Relaxed structures from a DFT study of these cases:
- a C dangling bond (backed by three C, a C on a Si site of the top layer) with N in place of the C near the interface of SiO2 on the polar faces of 4H-SiC (model 4)
- a C dangling bond (backed by three C, a C on a Si site of the top layer) near the interface of SiO2 on the polar faces of 4H-SiC (model 4)

They can include metastable forms and reference structures, such as a clean host or a free molecule. Learned potentials proposed many of the starting structures, and made any amorphous part.

A periodic cell (C91H7NO62Si118, charge -2), relaxed in r2SCAN:
279
Lattice="11.0972 0 0 -0.4268 11.089 0 -0.2095 -0.4619 25.8273" pbc="T T T"
C 8.884 4.118 0.639
C 10.213 9.212 0.55
C 1.647 0.39 0.706
C 9.738 1.119 0.715
C 6.711 1.912 0.68
C 0.762 3.326 0.707
C 7.178 9.957 0.689
C 4.182 10.662 0.737
C 3.769 2.571 0.824
C 5.921 4.712 0.806
C 2.948 5.53 0.774
C -0.043 6.276 0.757
C 8.047 7.028 0.785
C 5.073 7.732 0.823
C 2.185 8.557 0.761
Si 6.317 0.147 1.26
Si 0.352 1.605 1.347
Si 8.45 2.368 1.298
Si 10.594 4.566 1.343
Si 1.681 6.784 1.307
Si 9.77 7.517 1.311
Si 0.806 9.743 1.311
Si 8.921 10.456 1.264
Si 3.35 0.838 1.378
Si 2.48 3.814 1.358
Si 7.628 5.3 1.373
Si 4.645 6.003 1.366
Si 6.772 8.233 1.389
Si 5.446 3.053 1.516
Si 3.844 8.967 1.516
C 6.353 0.125 3.193
C 0.367 1.596 3.23
C 8.473 2.346 3.207
C 10.604 4.555 3.232
C 1.665 6.788 3.216
C 9.767 7.522 3.214
C 0.799 9.723 3.21
C 8.916 10.459 3.18
C 3.358 0.844 3.262
C 5.48 3.057 3.345
C 2.492 3.81 3.251
C 7.627 5.291 3.258
C 4.658 6.014 3.261
C 6.779 8.252 3.265
C 3.813 8.983 3.344
Si 9.754 1.102 3.847
Si 1.645 0.36 3.873
Si 6.783 1.83 3.892
Si 3.762 2.571 3.917
Si 0.785 3.323 3.876
Si 8.905 4.059 3.878
Si 5.928 4.795 3.917
Si 2.934 5.539 3.872
Si -0.051 6.289 3.854
Si 8.065 7.021 3.88
Si 5.088 7.739 3.921
Si 2.079 8.496 3.888
Si 10.188 9.237 3.856
Si 7.207 9.982 3.854
Si 4.232 10.724 3.902
C 9.756 1.1 5.736
C 2.933 5.541 5.749
C -0.056 6.282 5.738
C 10.189 9.241 5.74
C 7.207 9.981 5.743
C 1.65 0.364 5.752
C 6.784 1.834 5.771
C 3.778 2.576 5.78
C 0.788 3.319 5.751
C 8.907 4.054 5.756
C 5.928 4.796 5.782
C 8.059 7.016 5.759
C 5.079 7.75 5.782
C 2.075 8.502 5.76
C 4.228 10.722 5.773
Si 8.061 0.606 6.412
Si 5.073 1.351 6.426
Si 2.07 2.094 6.408
Si 10.181 2.822 6.404
Si 7.207 3.56 6.421
Si 4.212 4.305 6.404
Si 1.221 5.046 6.385
Si 9.337 5.779 6.396
Si 6.351 6.519 6.42
Si 3.361 7.266 6.401
Si 0.368 8.007 6.396
Si 8.484 8.745 6.393
Si 5.506 9.484 6.413
Si 2.513 10.229 6.402
Si 10.612 10.966 6.394
C -0.051 -0.115 8.279
C 8.062 0.603 8.297
C 5.074 1.349 8.307
C 2.075 2.106 8.281
C 10.179 2.819 8.293
C 7.207 3.558 8.306
C 4.214 4.302 8.272
C 1.221 5.046 8.258
C 9.331 5.775 8.277
C 6.34 6.517 8.294
C 3.361 7.269 8.273
C 0.37 8.008 8.279
C 8.485 8.741 8.276
C 5.508 9.482 8.298
C 2.517 10.234 8.28
Si 1.666 0.388 8.916
Si 3.785 2.586 8.935
Si 0.786 3.332 8.93
Si 5.913 4.785 8.931
Si 2.933 5.533 8.897
Si -0.055 6.269 8.903
Si 8.046 7.009 8.908
Si 5.063 7.76 8.934
Si 2.088 8.507 8.909
Si 10.19 9.252 8.912
Si 7.218 9.972 8.943
Si 9.758 1.096 8.955
Si 6.783 1.833 8.957
Si 8.914 4.054 8.953
Si 4.225 10.71 8.952
C 2.932 5.532 10.737
C 1.678 0.407 10.776
C 6.784 1.829 10.832
C 3.777 2.595 10.795
C 0.77 3.342 10.792
C 8.911 4.061 10.845
C 5.902 4.776 10.801
C -0.055 6.274 10.764
C 8.039 7.005 10.767
C 5.06 7.76 10.815
C 2.087 8.514 10.771
C 10.2 9.261 10.781
C 7.227 9.965 10.829
C 4.23 10.703 10.834
C 9.755 1.091 10.85
Si 9.763 7.518 11.345
Si 0.379 1.626 11.432
Si 7.595 5.275 11.437
Si 4.61 6.017 11.41
Si 1.664 6.768 11.367
Si 6.778 8.244 11.439
Si 0.829 9.78 11.387
Si 6.372 0.102 11.482
Si 3.399 0.893 11.472
Si 8.483 2.337 11.518
Si 5.464 3.039 11.476
Si 2.476 3.826 11.484
Si 10.618 4.585 11.523
Si 3.77 8.98 11.502
Si 8.925 10.448 11.525
C 2.337 3.943 13.248
C 1.659 6.819 13.193
C 9.733 7.545 13.158
C 0.871 9.884 13.227
C 0.367 1.657 13.284
C 7.51 5.259 13.313
C 4.566 6.019 13.271
C 6.78 8.227 13.326
C 6.404 0.068 13.363
C 3.531 0.965 13.367
C 8.487 2.336 13.431
C 5.4 2.923 13.363
C 10.547 4.654 13.514
C 3.762 8.955 13.459
C 8.94 10.423 13.542
Si 2.846 5.518 13.847
Si 8.086 6.997 13.822
Si 1.75 0.526 13.885
Si 5.731 4.714 13.903
Si -0.014 6.518 13.936
Si 5.078 7.684 13.926
Si 1.907 8.493 13.94
Si 10.368 9.147 13.941
Si 9.809 1.121 14.005
Si 6.715 1.803 14.022
Si 0.807 3.383 13.953
Si 8.811 4.106 14.026
Si 4.249 10.741 13.985
N 4.416 1.993 14.125
Si 7.17 9.916 14.057
C 0.375 8.061 15.167
O 8.42 6.963 15.441
O 1.565 0.561 15.537
O 5.596 4.873 15.542
O 2.769 5.563 15.5
O 10.08 1.179 15.647
O 0.782 3.116 15.62
O 5.367 7.494 15.553
O 4.272 10.53 15.626
O 7.004 1.874 15.652
O 8.56 4.327 15.668
O 6.821 9.836 15.704
Si 0.478 1.609 16.159
H 0.35 8.125 16.248
Si 8.42 5.726 16.487
Si 5.576 6.189 16.5
Si 5.487 10.152 16.609
Si 2.876 5.508 17.089
Si 6.728 1.803 17.221
O 7.011 6.006 17.302
O 9.741 5.737 17.424
O 4.284 6.266 17.492
O 6.243 0.316 17.579
O 5.55 2.837 17.598
O 1.426 6.093 17.575
O 0.568 1.507 17.764
O 4.93 9.145 17.795
O 3.186 4.103 17.857
O 8.014 1.977 18.227
Si -0.055 6.21 18.226
Si 4.459 3.432 18.609
O -0.381 7.769 18.582
O 10.491 10.403 19.129
Si 0.239 0.901 19.206
Si 4.58 9.626 19.306
O 3.915 -0.268 19.424
O 3.742 2.301 19.483
O 0.011 5.262 19.57
Si -0.033 8.968 19.602
O 5.367 4.321 19.661
O 10.121 1.792 19.829
Si 8.5 1.967 19.775
O 1.57 9.012 19.75
O 1.583 0.941 20.121
O 5.913 10.053 20.067
Si 3.202 0.973 20.164
O 2.246 6.476 20.25
O 4.019 8.384 20.204
O 7.909 3.38 20.373
Si 2.519 8.034 20.618
O 7.98 0.77 20.765
Si 6.424 3.895 20.821
Si 1.065 5.47 20.754
O 8.219 9.258 20.934
O 10.567 8.521 21.087
Si 7.062 10.362 21.105
O 1.785 4.164 21.402
O 5.799 2.61 21.581
O 3.654 1.072 21.738
O 8.586 6.747 21.724
O 6.541 5.144 21.85
Si 9.149 8.265 21.791
O 0.383 6.192 22.039
O 2.135 8.227 22.203
Si 4.566 2.162 22.498
O 6.577 10.089 22.635
Si 7.488 6.1 22.732
O 3.77 3.507 22.936
Si 2.432 4.377 22.89
Si 1.386 7.036 23.026
O 2.609 5.958 23.293
O 6.637 7.375 23.362
O 9.186 8.569 23.4
Si 6.255 8.943 23.738
O 5.199 1.549 23.872
O 8.232 5.166 23.876
O 4.646 9.033 23.948
O 7.651 2.544 24.044
O 2.97 -0.35 24.139
O 1.007 1.438 24.107
O 10.118 3.245 24.09
O 1.463 3.937 24.082
O -0.025 10.07 24.074
O 0.331 7.479 24.176
Si 10.37 8.687 24.514
Si 8.649 3.726 24.576
Si 1.476 0.006 24.681
Si 0.474 2.848 24.692
Si 6.265 2.275 24.855
Si 3.47 9.623 24.876
O 7.048 9.442 25.062
O 5.741 3.837 25.212
O 2.459 8.325 25.197
H 9.536 0.665 25.443
H 2.775 5.078 25.511
H -0.256 5.797 25.49
H 7.797 6.569 25.522
H 3.623 2.121 25.558
H 4.807 7.276 25.558

A periodic cell (C91H7NO62Si118, charge -2), relaxed in r2SCAN:
279
Lattice="11.0972 0 0 -0.4268 11.089 0 -0.2095 -0.4619 25.8273" pbc="T T T"
C 10.214 9.21 0.549
C 8.883 4.117 0.642
C 1.645 0.39 0.706
C 9.737 1.12 0.714
C 6.711 1.914 0.684
C 0.761 3.326 0.706
C 7.175 9.96 0.681
C 4.18 10.662 0.737
C 3.768 2.572 0.824
C 5.92 4.713 0.808
C 2.946 5.53 0.774
C -0.044 6.276 0.755
C 8.045 7.029 0.785
C 5.07 7.733 0.821
C 2.183 8.557 0.762
Si 6.315 0.148 1.26
Si 0.35 1.605 1.346
Si 8.45 2.368 1.301
Si 10.593 4.566 1.343
Si 1.679 6.784 1.307
Si 9.769 7.516 1.31
Si 0.805 9.743 1.313
Si 8.919 10.456 1.259
Si 3.349 0.839 1.378
Si 2.479 3.814 1.358
Si 7.626 5.302 1.374
Si 4.643 6.003 1.365
Si 6.769 8.235 1.383
Si 5.444 3.054 1.517
Si 3.841 8.968 1.516
C 6.348 0.126 3.192
C 0.364 1.596 3.228
C 8.47 2.348 3.207
C 10.602 4.555 3.231
C 1.662 6.788 3.216
C 9.764 7.521 3.212
C 0.795 9.723 3.21
C 8.912 10.458 3.176
C 3.354 0.844 3.261
C 5.476 3.058 3.345
C 2.49 3.811 3.251
C 7.624 5.292 3.258
C 4.655 6.016 3.261
C 6.775 8.254 3.261
C 3.809 8.984 3.344
Si 9.749 1.102 3.843
Si 1.642 0.36 3.872
Si 6.778 1.832 3.891
Si 3.759 2.572 3.916
Si 0.782 3.323 3.875
Si 8.902 4.06 3.878
Si 5.924 4.797 3.917
Si 2.931 5.54 3.872
Si -0.054 6.289 3.853
Si 8.061 7.022 3.878
Si 5.084 7.741 3.921
Si 2.075 8.496 3.889
Si 10.183 9.236 3.853
Si 7.201 9.983 3.851
Si 4.228 10.725 3.901
C 1.644 0.363 5.75
C 9.749 1.101 5.731
C 0.783 3.318 5.75
C 2.928 5.541 5.75
C -0.06 6.281 5.738
C 10.182 9.24 5.736
C 7.197 9.982 5.74
C 6.777 1.836 5.769
C 3.773 2.576 5.779
C 8.903 4.055 5.755
C 5.923 4.799 5.781
C 8.055 7.018 5.756
C 5.072 7.753 5.783
C 2.07 8.499 5.761
C 4.221 10.723 5.773
Si 8.052 0.607 6.407
Si 5.066 1.351 6.425
Si 2.065 2.093 6.406
Si 10.177 2.822 6.402
Si 7.203 3.562 6.419
Si 4.208 4.305 6.404
Si 1.217 5.044 6.386
Si 9.332 5.781 6.394
Si 6.346 6.524 6.417
Si 3.356 7.263 6.404
Si 0.362 8.006 6.394
Si 8.474 8.749 6.389
Si 5.496 9.487 6.416
Si 2.505 10.227 6.402
Si 10.603 10.965 6.386
C -0.067 -0.117 8.265
C 8.048 0.607 8.287
C 5.066 1.347 8.305
C 2.069 2.102 8.278
C 10.173 2.819 8.29
C 7.202 3.563 8.302
C 4.212 4.301 8.271
C 1.217 5.041 8.26
C 9.325 5.779 8.276
C 6.334 6.527 8.287
C 3.353 7.261 8.281
C 0.36 8.007 8.278
C 8.469 8.749 8.272
C 5.491 9.488 8.306
C 2.504 10.228 8.282
Si 1.646 0.381 8.905
Si 9.744 1.093 8.943
Si 3.784 2.583 8.931
Si 0.782 3.326 8.928
Si 8.908 4.057 8.949
Si 5.912 4.796 8.928
Si 2.929 5.522 8.902
Si -0.06 6.266 8.901
Si 8.039 7.018 8.902
Si 5.056 7.762 8.937
Si 2.077 8.499 8.913
Si 10.175 9.254 8.902
Si 7.201 9.981 8.947
Si 6.774 1.838 8.954
Si 4.206 10.715 8.959
C 1.651 0.394 10.754
C 9.735 1.088 10.831
C 6.781 1.835 10.819
C 3.803 2.584 10.788
C 0.778 3.33 10.801
C 8.914 4.064 10.841
C 5.91 4.802 10.783
C 2.931 5.506 10.758
C -0.053 6.266 10.764
C 8.037 7.021 10.758
C 5.049 7.767 10.82
C 2.077 8.495 10.78
C 10.181 9.259 10.768
C 7.201 9.982 10.838
C 4.201 10.712 10.853
Si 9.763 7.516 11.335
Si 0.351 1.598 11.417
Si 2.512 3.766 11.442
Si 7.608 5.295 11.436
Si 4.625 6.018 11.413
Si 1.669 6.741 11.375
Si 6.772 8.256 11.44
Si 0.805 9.761 11.378
Si 6.345 0.136 11.492
Si 3.352 0.899 11.464
Si 8.476 2.343 11.509
Si 5.512 3.075 11.518
Si 10.623 4.574 11.517
Si 3.756 8.988 11.501
Si 8.907 10.447 11.521
C 9.775 7.52 13.145
C 1.724 6.668 13.213
C 0.828 9.782 13.211
C 3.307 1.019 13.348
C 0.324 1.582 13.259
C 5.688 3.128 13.288
C 2.528 3.618 13.317
C 7.628 5.351 13.304
C 4.622 6.028 13.278
C 6.783 8.257 13.328
C 6.361 0.153 13.385
C 8.54 2.348 13.423
C 10.636 4.605 13.507
C 3.739 9.011 13.463
C 8.916 10.405 13.536
Si 8.132 7.047 13.823
Si 1.65 0.44 13.89
Si 5.895 4.782 13.876
Si 2.965 5.381 13.871
Si 0.015 6.46 13.932
Si 5.084 7.719 13.932
Si 1.904 8.423 13.929
Si 10.359 9.1 13.943
Si 4.601 -0.249 13.971
Si 9.787 1.091 14.001
Si 6.79 1.92 13.984
Si 0.846 3.238 13.981
Si 8.876 4.131 14.013
N 2.978 2.345 14.076
Si 7.129 9.959 14.054
C 0.382 8 15.159
O 8.446 7.022 15.448
O 1.431 0.404 15.54
O 5.725 4.938 15.518
O 2.84 5.398 15.512
O 6.987 1.916 15.64
O 0.726 3.04 15.64
O 5.349 7.535 15.561
O 4.239 10.71 15.62
O 10.016 1.145 15.65
O 8.61 4.373 15.651
O 6.761 9.879 15.695
Si 0.424 1.526 16.169
H 0.395 8.056 16.24
Si 8.456 5.77 16.479
Si 5.628 6.226 16.494
Si 5.44 10.24 16.595
Si 2.917 5.481 17.104
Si 6.742 1.854 17.213
O 7.057 6.066 17.315
O 9.781 5.758 17.411
O 1.467 6.106 17.539
O 4.323 6.248 17.477
O 6.24 0.372 17.588
O 5.564 2.893 17.595
O 4.859 9.209 17.747
O 0.537 1.459 17.771
O 3.186 4.112 17.937
O 8.027 2.018 18.224
Si -0.009 6.211 18.212
Si 4.483 3.441 18.642
O -0.337 7.763 18.592
Si 0.236 0.885 19.229
O 10.495 10.387 19.172
Si 4.584 9.624 19.292
O 3.934 -0.269 19.477
O 3.792 2.283 19.497
O 0.064 5.245 19.543
Si -0.011 8.956 19.623
O 5.386 4.327 19.695
Si 8.5 1.971 19.777
O 1.59 9.017 19.768
O 10.119 1.778 19.851
O 5.963 9.989 20.003
O 1.593 0.955 20.122
Si 3.211 0.978 20.188
O 2.274 6.472 20.241
O 4.04 8.371 20.184
O 7.921 3.377 20.4
Si 2.543 8.028 20.618
O 7.95 0.764 20.739
Si 1.101 5.458 20.742
Si 6.438 3.891 20.852
O 8.258 9.275 20.942
O -0.509 8.494 21.104
Si 7.066 10.346 21.078
O 1.823 4.158 21.398
O 5.808 2.604 21.603
O 8.584 6.75 21.73
O 3.642 1.087 21.765
Si 9.161 8.262 21.799
O 6.547 5.139 21.879
O 0.408 6.175 22.025
O 2.159 8.215 22.203
Si 4.572 2.164 22.519
O 6.552 10.071 22.6
Si 7.495 6.104 22.748
Si 2.446 4.375 22.897
O 3.787 3.512 22.965
Si 1.396 7.027 23.02
O 2.619 5.954 23.304
O 6.638 7.376 23.375
O 9.186 8.566 23.408
Si 6.249 8.946 23.73
O 5.203 1.539 23.886
O 8.245 5.173 23.889
O 4.641 9.03 23.947
O 7.652 2.547 24.046
O 2.97 -0.348 24.14
O 1.004 1.435 24.107
O 10.118 3.243 24.09
O 1.461 3.933 24.075
O -0.019 10.064 24.072
O 0.333 7.471 24.162
Si 10.377 8.682 24.515
Si 8.652 3.727 24.58
Si 1.476 0.005 24.682
Si 0.473 2.846 24.692
Si 6.27 2.274 24.862
Si 3.468 9.623 24.876
O 7.038 9.466 25.05
O 5.744 3.837 25.214
O 2.453 8.328 25.197
H 9.533 0.669 25.441
H 2.773 5.078 25.511
H -0.256 5.797 25.488
H 7.796 6.568 25.522
H 3.623 2.122 25.558
H 4.801 7.276 25.556

A periodic cell (C91H7NO62Si118, charge -1, net moment 1 μB), relaxed in r2SCAN:
279
Lattice="11.0972 0 0 -0.4268 11.089 0 -0.2095 -0.4619 25.8273" pbc="T T T"
C 8.884 4.118 0.644
C 10.213 9.21 0.551
C 1.644 0.39 0.708
C 9.736 1.12 0.716
C 6.711 1.915 0.686
C 0.761 3.326 0.709
C 7.175 9.961 0.681
C 4.179 10.663 0.739
C 3.767 2.572 0.827
C 5.92 4.713 0.809
C 2.945 5.531 0.776
C -0.045 6.276 0.759
C 8.044 7.029 0.787
C 5.069 7.734 0.823
C 2.182 8.558 0.762
Si 6.314 0.149 1.257
Si 0.35 1.605 1.345
Si 8.449 2.369 1.299
Si 10.593 4.566 1.343
Si 1.679 6.785 1.306
Si 9.768 7.517 1.309
Si 0.803 9.744 1.311
Si 8.918 10.456 1.258
Si 3.348 0.839 1.376
Si 2.478 3.815 1.357
Si 7.626 5.302 1.374
Si 4.643 6.004 1.364
Si 6.769 8.236 1.382
Si 5.444 3.054 1.516
Si 3.84 8.969 1.514
C 6.348 0.127 3.193
C 0.363 1.597 3.231
C 8.469 2.348 3.209
C 10.602 4.556 3.234
C 1.661 6.788 3.218
C 9.764 7.522 3.214
C 0.794 9.723 3.213
C 8.911 10.459 3.179
C 3.354 0.845 3.263
C 5.476 3.059 3.347
C 2.489 3.811 3.253
C 7.623 5.293 3.26
C 4.654 6.016 3.263
C 6.774 8.254 3.263
C 3.808 8.985 3.346
Si 9.749 1.102 3.841
Si 7.2 9.984 3.849
Si 1.642 0.361 3.869
Si 6.778 1.832 3.888
Si 3.758 2.572 3.914
Si 0.782 3.323 3.872
Si 8.902 4.06 3.875
Si 5.923 4.797 3.914
Si 2.931 5.54 3.869
Si -0.054 6.289 3.85
Si 8.061 7.023 3.875
Si 5.083 7.742 3.918
Si 2.075 8.496 3.886
Si 10.183 9.237 3.85
Si 4.228 10.725 3.898
C 9.749 1.102 5.735
C -0.06 6.282 5.74
C 10.181 9.241 5.739
C 7.197 9.983 5.743
C 1.644 0.364 5.753
C 6.777 1.836 5.771
C 3.773 2.576 5.782
C 0.784 3.318 5.753
C 8.903 4.055 5.758
C 5.923 4.799 5.783
C 2.928 5.541 5.752
C 8.054 7.019 5.758
C 5.071 7.754 5.785
C 2.07 8.5 5.764
C 4.22 10.723 5.775
Si 8.053 0.608 6.405
Si 5.067 1.351 6.42
Si 2.065 2.094 6.402
Si 10.177 2.822 6.398
Si 7.202 3.563 6.414
Si 4.208 4.306 6.399
Si 1.217 5.045 6.381
Si 9.331 5.782 6.39
Si 6.346 6.524 6.413
Si 3.355 7.263 6.4
Si 0.361 8.007 6.389
Si 8.473 8.75 6.385
Si 5.496 9.487 6.412
Si 2.505 10.227 6.398
Si 10.603 10.966 6.383
C -0.066 -0.117 8.269
C 8.049 0.608 8.293
C 5.068 1.347 8.308
C 2.071 2.102 8.283
C 10.175 2.82 8.295
C 7.202 3.564 8.303
C 4.213 4.301 8.273
C 1.217 5.042 8.263
C 9.325 5.78 8.277
C 6.334 6.527 8.289
C 3.353 7.261 8.283
C 0.359 8.008 8.279
C 8.468 8.75 8.274
C 5.492 9.488 8.308
C 2.505 10.228 8.285
Si 1.646 0.38 8.897
Si 9.746 1.094 8.941
Si 6.776 1.839 8.949
Si 3.788 2.584 8.923
Si 0.783 3.328 8.921
Si 8.908 4.058 8.941
Si 5.913 4.797 8.921
Si 2.93 5.522 8.896
Si -0.061 6.269 8.894
Si 8.038 7.019 8.897
Si 5.056 7.762 8.932
Si 2.077 8.497 8.905
Si 10.174 9.253 8.896
Si 7.201 9.981 8.944
Si 4.207 10.715 8.952
C 1.647 0.391 10.757
C 9.738 1.089 10.84
C 6.782 1.837 10.823
C 3.804 2.583 10.791
C 0.775 3.331 10.806
C 8.912 4.065 10.839
C 5.91 4.8 10.784
C 2.932 5.504 10.759
C -0.055 6.268 10.763
C 8.035 7.022 10.759
C 5.047 7.766 10.822
C 2.076 8.491 10.779
C 10.178 9.258 10.768
C 7.198 9.983 10.841
C 4.2 10.712 10.856
Si 9.758 7.516 11.331
Si 3.346 0.895 11.444
Si 0.352 1.599 11.417
Si 2.508 3.765 11.426
Si 7.608 5.298 11.428
Si 4.624 6.018 11.409
Si 1.667 6.74 11.371
Si 6.768 8.256 11.439
Si 0.802 9.754 11.361
Si 6.343 0.135 11.491
Si 8.477 2.344 11.504
Si 5.512 3.076 11.502
Si 10.617 4.579 11.497
Si 3.754 8.985 11.496
Si 8.904 10.447 11.519
C 9.769 7.521 13.145
C 1.716 6.666 13.214
C 0.831 9.775 13.2
C 0.334 1.589 13.275
C 5.653 3.117 13.3
C 2.542 3.591 13.331
C 7.619 5.342 13.301
C 4.609 6.018 13.278
C 6.775 8.254 13.33
C 6.342 0.152 13.388
C 3.293 1.048 13.36
C 8.528 2.351 13.422
C 10.632 4.616 13.497
C 3.731 9.004 13.467
C 8.909 10.409 13.544
Si 8.123 7.045 13.826
Si 1.619 0.383 13.88
N 3.342 2.45 13.949
Si 5.885 4.786 13.886
Si 2.953 5.393 13.889
Si 0.009 6.473 13.936
Si 5.079 7.712 13.938
Si 1.907 8.414 13.934
Si 10.346 9.1 13.946
Si 9.779 1.096 14.009
Si 6.783 1.909 13.998
Si 0.793 3.276 13.975
Si 8.863 4.129 14.016
Si 4.167 10.819 13.989
Si 7.116 9.955 14.063
C 0.382 8.009 15.159
O 8.447 7.015 15.446
O 1.454 0.418 15.529
O 5.715 4.933 15.522
O 2.831 5.398 15.522
O 6.981 1.916 15.644
O 0.796 3.021 15.621
O 8.612 4.372 15.648
O 5.348 7.525 15.561
O 4.229 10.7 15.632
O 10.03 1.166 15.653
O 6.748 9.877 15.697
Si 0.439 1.525 16.179
H 0.391 8.061 16.241
Si 8.458 5.768 16.487
Si 5.623 6.221 16.504
Si 5.434 10.235 16.614
Si 2.91 5.483 17.122
Si 6.736 1.858 17.225
O 7.056 6.06 17.313
O 9.787 5.753 17.406
O 1.458 6.107 17.538
O 4.318 6.251 17.481
O 6.233 0.375 17.59
O 5.554 2.896 17.586
O 0.558 1.458 17.771
O 4.859 9.203 17.757
O 3.184 4.11 17.939
O 8.026 2.021 18.221
Si -0.014 6.213 18.226
O -0.344 7.767 18.585
Si 4.481 3.437 18.651
Si 0.241 0.884 19.235
O 10.499 10.389 19.162
Si 4.581 9.618 19.307
O 3.929 -0.276 19.476
O 3.789 2.273 19.491
O 0.057 5.243 19.548
Si -0.013 8.956 19.625
O 5.388 4.322 19.693
O 10.122 1.784 19.836
Si 8.501 1.973 19.779
O 1.589 9.011 19.764
O 5.96 9.993 20.007
O 1.594 0.953 20.128
Si 3.213 0.972 20.194
O 2.264 6.468 20.238
O 4.037 8.362 20.19
O 7.924 3.38 20.395
Si 2.537 8.023 20.623
O 7.956 0.763 20.733
Si 1.094 5.454 20.751
Si 6.44 3.889 20.856
O 8.257 9.274 20.939
O -0.513 8.492 21.1
Si 7.068 10.346 21.081
O 1.818 4.153 21.402
O 5.813 2.595 21.596
O 8.58 6.749 21.727
O 3.646 1.084 21.767
Si 9.158 8.26 21.799
O 6.546 5.136 21.881
O 0.402 6.174 22.03
O 2.152 8.213 22.205
Si 4.578 2.163 22.518
O 6.555 10.075 22.602
Si 7.492 6.105 22.749
Si 2.451 4.371 22.898
O 3.798 3.517 22.952
Si 1.393 7.024 23.026
O 2.617 5.952 23.304
O 6.636 7.378 23.373
O 9.185 8.563 23.407
Si 6.249 8.948 23.731
O 5.206 1.541 23.887
O 8.242 5.177 23.892
O 4.641 9.034 23.947
O 7.656 2.55 24.048
O 2.969 -0.345 24.142
O 0.99 1.43 24.108
O 10.123 3.258 24.092
O 1.479 3.921 24.082
O -0.018 10.058 24.072
O 0.331 7.466 24.17
Si 10.375 8.679 24.515
Si 8.654 3.732 24.58
Si 1.472 0.003 24.681
Si 0.474 2.846 24.692
Si 6.273 2.276 24.862
Si 3.467 9.626 24.875
O 7.04 9.465 25.052
O 5.744 3.838 25.216
O 2.453 8.329 25.198
H 9.533 0.669 25.443
H 2.772 5.078 25.513
H -0.258 5.797 25.491
H 7.795 6.568 25.524
H 3.623 2.123 25.56
H 4.8 7.277 25.558
